Crystal record: Cs2SeTe2 (Cmc21)

This crystal was derived from Cs2SeS2 (Cmc21; itself a constructed crystal) by replacing S by Te.

VASP relaxed the cell in HSE06, with PBE PAW potentials (Se, Te_GW, Cs_sv), a 450 eV cutoff, Gaussian smearing of 0.02 eV, 25% exact exchange screened at 0.2 1/Å, and energies, forces and stresses corrected to twice the k-points along each axis by r2SCAN's change. That geometry also served for rSCAN (VASP). A copy was also relaxed with r2SCAN (VASP) and the machine-learned potential MACE-MPA-0.

Computing times, on virtual CPUs of a shared AMD EPYC server
Method | k-points | One run
HSE06 (VASP) | 3×3×2 | 5.2 min on 8 CPUs
r2SCAN (VASP) | 4×4×3 | 4 min on 2 CPUs
rSCAN (VASP) | 4×4×3 | 9.9 min on 1 CPU
HSEsol (VASP) | 2×2×2 | 3.5 min on 4 CPUs
MACE-MPA-0 | n/a | under 1 s on 1 CPU
One run is the wall time to compute the 10-atom cell from scratch, at fixed geometry with those k-points, plus any analysis of its bands, orbitals and charges, which differs between methods. Semilocal runs correct the energies, forces and stresses of HSE06 (VASP) for a coarse k-mesh, and a single run's time leaves them out.

Spin-orbit coupling is left out of the properties listed below, though the crystal holds Te. The HSE06 k-mesh is coarse, which can put its gap about 0.05 eV off.

Orthorhombic, Cmc21 (No. 36), with a = 8.540 Å, b = 12.604 Å, c = 8.694 Å
Te 8b (0.242, 0.3434, 0.155)
Se 4a (0, 0.3065, 0.323)
Cs 4a (0, 0.0993, 0.023), 4a (0, 0.5968, 0.271)

Property | Method and value
Band gap (eV) | HSE06 gives 1.30, r2SCAN gives 0.68, rSCAN gives 0.72
Formation energy (eV/atom) | HSE06 gives −0.838, r2SCAN gives −0.900, MACE-MPA-0 gives −0.792
Volume per atom (Å³) | HSE06 gives 46.79, r2SCAN gives 45.71, MACE-MPA-0 gives 47.72
Bulk modulus (GPa) | MACE-MPA-0 gives 10
Harmonic-mean electron mass (m_e) | r2SCAN gives 0.429
Harmonic-mean hole mass (m_e) | r2SCAN gives 2.03

PBEsol in the program GPAW disagrees on the volume per atom, giving 40.74 Å³.

At 0 K, MACE-MPA-0 finds no imaginary vibration in a supercell of 80 atoms.